Relaxed surfaces of CZr2Cl2 (P-3m1)

Miller indices refer to the conventional cell with roughly a = 3.4 Å, c = 9.1 Å. A slab's termination, or an adsorbate's site, needn't be the most stable one. Unless it was free, the lattice is the bulk crystal's, which may come from another functional.

A (0001) slab (2 C, 4 Cl and 4 Zr atoms), relaxed in r2SCAN+D4:
10
Lattice="3.4318 0 0 -1.7159 2.972 0 0 0 30.0564" pbc="T T F"
Cl 0 1.981 7.495
Zr 1.716 0.991 9.277
C 0 0 10.472
Zr 0 1.981 11.668
Cl 1.716 0.991 13.448
Cl 0 1.981 16.608
Zr 1.716 0.991 18.389
C 0 0 19.584
Zr 0 1.981 20.779
Cl 1.716 0.991 22.561
